Relaxed structures: amorphous Hf61La39 oxynitride with 8% N

A learned potential made each cell by melting and quenching, and DFT then relaxed it at 0 K.

A cell of the glass, with its volume free (Hf22La15N5O59), relaxed in r2SCAN+rVV10:
101
Lattice="11.3389 0 0 0 11.3389 0 0 0 11.3389" pbc="T T T"
O 9.799 7.964 0.162
O 4.56 2.861 0.358
La 10.136 3.575 0.374
O 0.718 9.913 0.391
La 6.416 4.208 0.686
O 2.865 5.562 0.786
La 3.018 10.532 0.832
O 9.319 10.655 0.809
O 0.025 5.886 0.861
O 1.239 3.503 1.239
O 0.017 1.008 1.377
La 7.429 0.241 1.546
O 8.147 2.776 1.513
N 7.981 6.383 1.725
La 4.409 7.121 1.669
Hf 9.922 6.971 1.844
Hf 10.908 10.445 2.048
Hf 1.515 5.281 2.217
O 2.72 0.894 2.523
O 3.997 9.258 2.607
Hf 1.034 2.12 2.682
O 5.508 5.09 2.823
O 10.285 8.632 2.999
N 10.602 3.082 3.296
O 7.235 9.813 3.267
O 1.263 10.078 3.319
O 11.234 6.142 3.388
O 2.793 6.445 3.389
Hf 8.634 2.676 3.479
O 7.088 1.306 3.585
Hf 7.21 6.052 3.596
O 9.754 11.2 3.663
O 1.845 3.869 3.804
O 5.485 7.311 3.94
Hf 5.445 9.355 4.011
N 8.484 4.55 4.215
O 4.753 11.244 4.244
Hf 2.74 11.245 4.324
Hf 8.916 9.426 4.435
O 1.203 1.289 4.62
Hf 4.279 5.666 4.672
O 8.166 7.545 4.686
La 0.977 8.089 4.691
Hf 10.716 4.705 4.774
O 8.645 2.206 5.553
Hf 2.228 2.951 5.608
O 3.993 3.92 5.597
O 6.275 5.359 5.596
La 6.412 0.692 5.719
La 10.491 0.848 5.799
O 2.469 9.743 5.844
O 0.766 5.99 5.894
O 3.272 1.251 5.984
O 0.094 3.197 5.995
O 10.472 9.334 5.952
N 5.439 9.259 6.058
O 8.113 10.216 6.112
Hf 7.925 4.11 6.214
N 3.509 6.696 6.282
O 9.603 5.237 6.426
La 6.978 7.563 6.791
Hf 3.778 8.653 7.003
O 6.72 2.696 7.147
O 2.035 3.794 7.503
Hf 1.963 5.935 7.512
O 0.497 1.245 7.812
Hf 9.41 9.594 7.805
La 5.105 4.282 7.857
O 7.404 5.356 7.923
O 9.194 0.294 8.147
La 2.675 0.528 8.129
Hf 0.106 3.232 8.111
O 9.359 3.323 8.125
O 9.245 7.511 8.268
O 5.235 7.77 8.419
Hf 9.403 5.55 8.493
O 2.258 7.685 8.53
O 4.029 2.446 8.741
O 0.144 5.325 8.68
O 3.95 9.993 8.66
O 6.306 0.506 8.783
Hf 7.954 1.859 8.817
O 7.593 9.277 8.894
O 10.995 9.677 9
O 3.354 5.406 9.134
Hf 5.806 9.943 9.475
O 6.56 2.932 9.926
Hf 4.049 7.177 9.909
O 0.358 2.758 10.051
La 10.79 0.319 10.293
Hf 5.035 1.583 10.256
O 8.877 5.217 10.407
La 0.575 7.971 10.389
O 3.005 0.831 10.459
O 8.987 1.734 10.501
La 2.586 3.653 10.674
La 7.693 7.375 10.689
O 5.461 6.006 10.86
O 5.578 8.57 10.951
O 2.889 8.167 11.231
O 5.61 11.195 11.224

A cell of the glass, with its volume free (Hf22La13N5O56), relaxed in r2SCAN+rVV10:
96
Lattice="11.1586 0 0 0 11.1586 0 0 0 11.1586" pbc="T T T"
Hf 11.005 7.283 0.162
La 2.264 10.532 0.212
O 9.143 0.232 0.346
O 5.467 3.292 0.314
O 7.605 5.704 0.595
O 8.396 2.785 0.748
O 1.655 6.416 0.743
Hf 5.632 5.254 0.896
La 1.467 3.995 1.032
Hf 5.298 9.092 1.014
Hf 8.656 9.586 0.997
Hf 5.661 1.525 1.399
O 10.406 5.345 1.36
O 4.612 10.979 1.612
O 5.303 7.173 1.784
N 10.219 8.142 1.871
Hf 9.273 1.464 2.009
O 3.767 4.942 1.993
O 0.008 2.062 2.14
O 3.367 9.031 2.171
O 7.154 0.962 2.482
O 7.037 9.262 2.464
O 4.275 2.079 2.698
O 1.67 11.144 2.715
O 9.248 10.695 2.931
Hf 10.195 6.483 3.039
O 6.085 4.7 3.053
La 3.099 7.023 3.078
O 2.061 3.446 3.469
Hf 3.559 10.72 3.487
O 0.894 6.171 3.65
La 6.868 7.234 3.568
Hf 4.199 3.798 3.668
Hf 1.125 1.664 3.847
O 8.735 2.392 3.823
O 8.562 5.552 3.972
Hf 7.357 10.68 3.998
La 0.044 9.627 4.117
Hf 7.478 3.774 4.35
O 9.779 7.91 4.458
O 5.372 10.929 4.459
O 2.683 9.15 4.628
O 11.011 3.108 4.821
O 2.85 0.993 4.87
O 10.98 0.583 5.007
O 5.631 3.034 5.009
Hf 1.115 4.621 5.048
O 5.141 7.203 4.986
O 3.179 4.994 5.16
O 7.416 9.027 5.298
O 8.138 0.401 5.674
Hf 9.63 1.953 5.858
N 8.27 3.714 6.246
O 0.009 5.804 6.282
La 9.17 6.829 6.268
La 4.77 1.236 6.402
Hf 2.645 8.872 6.599
O 0.722 9.158 6.725
O 1.534 3.702 6.797
Hf 5.349 7.058 6.936
Hf 7.669 10.004 7.125
O 5.167 5.031 7.211
Hf 3.139 4.805 7.369
N 3.354 7.103 7.43
O 3.833 10.196 7.393
O 7.255 6.293 7.572
O 10.402 2.274 7.652
Hf 7.029 4.246 7.735
O 8.871 8.49 7.79
O 6.341 0.147 7.894
O 3.64 2.903 8.03
O 6.088 8.692 8.036
O 8.999 11.081 8.209
La 10.833 4.575 8.296
O 6.165 2.655 8.535
La 10.757 9.676 8.775
La 1.448 2.006 8.862
O 1.993 5.081 9.01
Hf 5.092 10.26 9.213
O 8.376 4.08 9.251
O 3.64 0.592 9.419
La 8.086 1.446 9.595
La 7.603 7.396 9.736
Hf 4.548 2.367 9.81
O 0.781 0.175 9.85
O 9.956 6.145 9.95
La 3.031 7.015 10.023
O 5.193 6.02 10.292
O 1.112 8.543 10.342
O 10.929 3.505 10.447
N 4.044 9.132 10.55
O 5.854 0.861 10.58
O 9.525 8.646 10.576
O 2.756 2.677 10.781
N 6.904 9.359 10.913
Hf 9.173 4.469 11.134

A cell of the glass, with its volume free (Hf22La15N5O59), relaxed in r2SCAN+rVV10:
101
Lattice="11.3679 0 0 0 11.3679 0 0 0 11.3679" pbc="T T T"
O 6.06 10.762 0.069
Hf 4.406 2.586 0.311
O 8.79 8.882 0.317
La 2.157 9.819 0.269
O 2.356 2.89 0.404
La 3.721 6.331 0.592
La 6.578 8.545 0.572
Hf 0.687 1.839 0.906
O 8.903 0.379 0.952
N 6.257 1.914 1.127
O 2.066 7.714 1.131
O 0.782 5.344 1.344
O 3.653 0.672 1.414
Hf 10.227 10.038 1.354
Hf 8.644 2.411 1.652
O 10.497 2.977 1.681
O 4.311 4.172 1.662
O 7.848 4.271 1.846
O 0.491 11.319 1.774
Hf 5.542 0.217 1.982
O 5.122 7.671 2.03
La 9.808 5.623 2.28
N 10.731 8.16 2.29
O 2.209 9.68 2.746
O 6.881 10.152 2.696
O 1.49 2.001 2.832
La 1.903 4.255 2.99
Hf 1.33 7.963 3.029
Hf 2.415 0.258 3.266
La 5.952 3.702 3.259
O 9.559 10.439 3.542
O 8.611 1.891 3.627
O 2.577 6.515 3.74
O 4.334 10.852 3.685
O 6.18 1.242 3.78
O 8.447 6.985 3.798
La 5.341 8.698 4.039
Hf 7.881 0.044 4.116
O 11.269 5.016 4.126
Hf 9.738 8.49 4.053
O 3.567 1.798 4.646
O 4.046 4.555 4.762
O 0.161 8.19 4.871
O 7.329 4.22 5.107
O 1.711 11.175 5.092
Hf 4.96 0.473 5.408
O 5.501 6.831 5.422
O 6.546 10.49 5.443
O 3.281 8.511 5.45
La 11.114 0.995 5.634
O 1.144 2.937 5.567
Hf 3.522 6.506 5.601
Hf 3.072 3.279 5.889
O 8.624 0.695 6.011
O 8.91 8.679 5.986
Hf 7.855 2.655 6.136
Hf 11.305 4.618 6.079
La 7.72 6.323 6.098
O 9.815 3.231 6.395
O 2.026 5.225 6.37
O 5.899 1.956 6.462
O 10.156 6.206 6.614
Hf 2.131 9.762 6.603
O 0.03 10.16 6.793
O 3.943 10.9 6.827
Hf 10.709 8.146 6.977
O 1.358 7.839 7.305
La 7.947 10.202 7.617
O 3.762 3.063 7.707
O 3.794 6.571 7.788
O 0.174 1.503 7.921
O 7.508 3.22 8.072
O 0.42 4.535 8.258
O 6.885 6.121 8.323
Hf 1.813 6.112 8.363
O 6.109 8.972 8.409
Hf 5.535 2.447 8.546
O 2.212 10.154 8.614
N 9.701 8.725 8.662
La 9.846 2.735 8.873
Hf 5.339 7.226 8.924
O 6.422 0.665 8.959
La 11.275 10.794 9.114
La 4.444 10.542 9.2
O 9.012 0.383 9.336
La 1.968 2.537 9.292
O 0.502 6.911 9.722
O 4.1 1.508 9.867
O 2.397 5.166 10.063
O 5.452 3.637 10.194
O 4.178 8.409 10.341
La 7.509 4.892 10.389
Hf 10.157 7.897 10.439
O 0.003 3.133 10.584
O 1.205 0.702 10.65
Hf 7.579 0.721 10.743
O 8.338 2.599 10.85
Hf 0.288 5.147 10.821
O 5.915 6.524 10.785
N 9.712 5.836 11.053
N 11.325 9.459 11.111

A cell of the glass, with its volume free (Hf22La13N5O56), relaxed in r2SCAN+rVV10:
96
Lattice="11.1525 0 0 0 11.1525 0 0 0 11.1525" pbc="T T T"
O 9.678 2.929 0.077
Hf 3.696 1.544 0.23
O 5.616 2.749 0.179
O 4.723 5.373 0.276
La 0.239 8.619 0.355
O 10.645 10.933 0.407
Hf 7.581 2.511 0.676
O 7.737 4.568 0.674
Hf 3.945 7.157 0.775
O 7.772 7.879 0.783
O 8.214 0.635 1.029
Hf 0.308 3.452 0.982
O 2 6.861 1.093
O 1.668 1.91 1.158
O 1.773 10.089 1.2
Hf 8.795 6.239 1.338
O 4.451 9.047 1.275
O 10.341 4.955 1.873
Hf 0.491 0.408 1.987
N 4.345 0.66 2.02
O 10.362 7.447 2.083
La 5.658 4.733 2.3
La 6.532 8.949 2.417
O 10.44 2.072 2.484
O 1.475 4.297 2.472
Hf 3.29 10.19 2.47
O 7.175 2.546 2.712
Hf 0.802 6.18 2.779
N 4.703 6.915 2.825
Hf 8.654 0.783 3.049
O 7.763 5.871 3.043
O 10.076 10.545 3.084
O 4.394 3.224 3.383
O 1.74 0.018 3.502
O 1.619 7.909 3.499
Hf 5.362 1.52 3.599
O 6.91 11.043 3.591
La 9.27 3.971 3.785
La 2.031 2.847 4.234
Hf 3.372 7.417 4.31
O 3.794 9.459 4.349
O 10.784 6.172 4.502
O 7.651 8.529 4.504
La 10.369 8.653 4.512
O 2.572 5.514 4.738
O 3.738 1.011 4.826
O 8.73 1.809 4.773
O 11.014 3.562 5.319
La 6.802 6.63 5.447
Hf 2.266 10.789 5.491
O 0.928 1.093 5.608
O 6.048 1.67 5.565
O 8.559 5.094 5.808
O 5.428 4.708 5.923
O 1.135 9.193 5.859
La 7.226 10.445 6.06
O 4.177 7.114 6.183
O 9.55 10.057 6.315
Hf 10.615 5.23 6.401
O 2.991 3.132 6.537
Hf 3.482 5.085 6.501
La 10.126 1.451 6.584
Hf 4.373 1.615 6.736
La 7.201 3.353 6.885
N 2.75 0.437 7.394
O 7.842 1.028 7.488
O 1.405 5.218 7.498
O 6.475 7.977 7.534
O 10.45 6.965 7.552
O 5.322 10.958 7.661
La 0.228 9.179 7.957
N 10.009 4.077 8.114
Hf 4.616 7.528 8.244
N 5.363 2.579 8.295
O 3.106 8.807 8.375
O 4.162 5.552 8.45
La 1.559 2.388 8.723
O 10.729 0.745 8.804
Hf 3.605 10.63 8.918
Hf 6.441 0.899 9.05
O 7.022 4.694 9.078
Hf 0.305 5.839 9.125
O 1.013 7.576 9.618
La 7.756 8.123 9.595
Hf 5.056 4.136 9.74
O 9.813 9.33 9.721
O 7.525 10.435 9.714
O 7.926 2.091 9.826
Hf 8.874 4.206 9.761
O 2.392 0.578 10.086
O 3.298 3.137 10.127
O 5.131 7.724 10.14
Hf 9.355 0.179 10.157
O 4.915 0.304 10.293
O 0.77 4.286 10.372
O 9.576 6.083 10.371

A cell of the glass, with its volume free (Hf22La15N5O59), relaxed in r2SCAN+rVV10:
101
Lattice="11.3705 0 0 0 11.3705 0 0 0 11.3705" pbc="T T T"
Hf 7.417 2.39 0.257
O 1.903 10.02 0.411
O 10.841 0.187 0.459
O 0.359 4.303 0.622
O 9.788 6.836 0.555
O 3.745 7.309 0.614
O 1.867 1.402 0.713
O 4.587 0.349 0.795
O 6.382 8.79 0.763
La 5.274 5.115 0.945
Hf 8.232 8.086 1.263
O 7.209 6.295 1.429
O 0.963 7.478 1.605
Hf 2.905 0.018 1.742
O 8.713 1.873 1.7
La 11.045 2.202 1.725
La 11.02 9.655 1.689
Hf 6.228 10.645 1.678
Hf 11.081 5.75 1.771
O 3.657 3.701 1.865
O 8.227 10.041 2.045
O 6.568 3.209 2.059
Hf 2.835 8.335 2.103
O 4.285 9.716 2.077
O 9.487 4.852 2.636
O 6.113 0.882 2.96
O 1.805 10.032 3.005
Hf 4.728 2.731 3.269
Hf 7.745 5.647 3.259
N 8.595 7.645 3.376
O 3.579 0.9 3.545
Hf 7.803 2.132 3.523
O 0.596 4.988 3.452
O 5.672 4.94 3.576
O 3.416 7.241 3.568
O 10.284 10.344 3.698
O 9.891 2.226 3.804
O 0.789 1.157 3.89
O 6.336 9.844 3.921
Hf 8.403 9.681 4.114
O 8.03 3.932 4.622
O 8.285 0.439 4.705
La 2.473 5.518 4.697
Hf 2.108 11.14 4.817
Hf 5.291 11.364 4.813
Hf 10.475 0.593 4.904
O 3.408 3.351 4.892
La 10.483 4.044 5.021
La 5.167 7.939 4.953
N 5.965 2.302 5.057
O 7.214 6.259 5.266
N 3.772 10.039 5.272
Hf 6.127 4.383 5.606
O 4.61 5.676 5.972
O 10.6 6.188 6.024
Hf 8.87 7.16 5.988
O 0.454 10.737 5.952
N 8.796 9.154 6.079
O 2.699 0.879 6.507
O 9.984 1.774 6.526
O 6.038 11.028 6.639
Hf 2.732 2.802 6.678
O 1.023 3.887 6.708
O 2.041 6.58 6.729
La 7.509 1.392 6.987
O 5.075 8.252 7.176
O 6.814 4.029 7.507
Hf 0.443 5.886 7.79
La 10.707 9.794 7.81
La 3.556 10.098 7.807
O 8.301 7.084 7.858
O 3.956 3.552 7.989
La 3.942 6.253 8.126
La 7.068 9.124 8.059
O 10.238 4.801 8.597
O 11.163 7.578 8.643
O 8.483 10.919 8.647
O 6.038 1.643 8.73
La 10.617 2.53 8.673
O 1.393 9.91 9.024
Hf 5.696 3.594 9.174
O 10.86 0.223 9.317
O 1.711 5.649 9.381
O 3.43 8.159 9.41
O 1.312 2.187 9.521
O 3.288 0.401 9.618
O 5.398 10.007 9.611
La 8.65 5.969 9.81
O 6.29 7.183 9.816
O 4.429 4.931 10.134
Hf 1.328 0.21 10.281
Hf 5.203 0.603 10.258
La 1.396 7.864 10.349
O 9.051 2.058 10.402
O 7.221 4.21 10.5
Hf 9.07 11.288 10.565
Hf 5.027 8.316 10.694
La 2.443 3.649 10.854
O 5.307 2.578 10.965
O 9.256 9.313 11.129
N 7.084 0.335 11.345

A cell of the glass, with its volume free (Hf22La13N5O56), relaxed in r2SCAN+rVV10:
96
Lattice="10.9879 0 0 0 10.9879 0 0 0 10.9879" pbc="T T T"
O 8.338 2.899 0.015
O 10.445 4.679 0.078
O 8.555 6.535 0.165
O 10.875 1.782 0.269
Hf 7.242 10.475 0.283
O 4.83 7.061 0.63
O 4.409 3.529 0.738
O 2.433 5.372 0.73
O 0.203 7.305 0.739
O 6.53 5.031 0.813
O 7.084 8.496 0.819
O 9.267 10.439 0.865
Hf 8.539 4.658 1.089
O 5.336 10.419 1.261
Hf 3.261 10.7 1.526
Hf 9.373 1.553 1.701
O 7.542 0.725 1.94
Hf 4.476 5.301 1.903
O 1.299 10.43 1.887
Hf 0.851 5.629 2.135
La 9.129 7.993 2.185
Hf 5.462 8.468 2.244
La 5.625 2.013 2.262
O 9.677 5.615 2.437
O 3.321 1.42 2.611
O 8.465 3.222 2.558
O 0.74 3.779 2.861
O 2.795 5.495 3.15
O 3.714 9.268 3.077
N 5.324 6.679 3.248
O 4.961 3.877 3.379
O 10.028 1.068 3.467
O 6.957 8.923 3.503
O 0.597 6.819 3.786
O 9.958 9.296 4.002
La 2.79 3.228 4.136
La 0.886 10.747 4.129
La 7.993 10.914 4.34
La 9.54 4.225 4.425
O 8.613 7.012 4.379
N 5.989 1.254 4.572
La 3.076 7.255 4.621
Hf 6.573 6.865 4.858
Hf 10.376 7.707 5.2
O 2.57 1.057 5.293
O 8.43 2.313 5.448
O 5.039 8.44 5.445
La 4.516 10.688 5.471
O 1.316 8.704 5.586
Hf 6.361 3.01 5.66
N 7.295 4.92 5.67
O 0.022 3.079 6.232
O 4.366 3.341 6.158
O 4.806 6.212 6.187
O 2.129 5.027 6.431
O 10.098 5.892 6.351
O 0.222 0.182 6.512
Hf 9.721 1.479 6.748
O 7.19 7.436 6.798
O 8.319 10.913 6.775
O 9.986 8.754 6.902
O 6.173 9.83 7.266
La 2.28 1.866 7.411
Hf 3.868 4.885 7.364
Hf 0.375 4.735 7.455
Hf 8.103 5.671 7.463
Hf 5.021 7.939 7.51
Hf 1.014 9.405 7.539
O 6.618 2.505 7.599
Hf 8.141 8.965 7.808
O 4.512 0.69 7.932
N 3.185 8.855 7.903
Hf 6.709 0.583 8.184
O 9.531 4.604 8.547
O 9.16 1.681 8.595
N 1.646 0.006 8.746
O 4.293 6.341 8.735
O 8.838 7.258 8.746
O 0.815 3.156 8.844
O 3.632 3.545 8.901
O 6.814 5.343 8.988
O 0.972 5.921 8.958
O 6.197 8.235 9.177
O 0.357 8.461 9.259
Hf 3.489 10.485 9.26
O 8.008 10.225 9.362
Hf 10.007 2.989 9.818
La 5.856 3.357 9.884
Hf 10.345 6.631 9.989
O 6.288 0.97 10.141
La 2.685 7.178 10.164
Hf 6.603 6.828 10.503
O 3.228 0.937 10.842
La 0.378 10.287 10.795
O 2.925 9.355 10.914
La 2.254 3.068 10.965
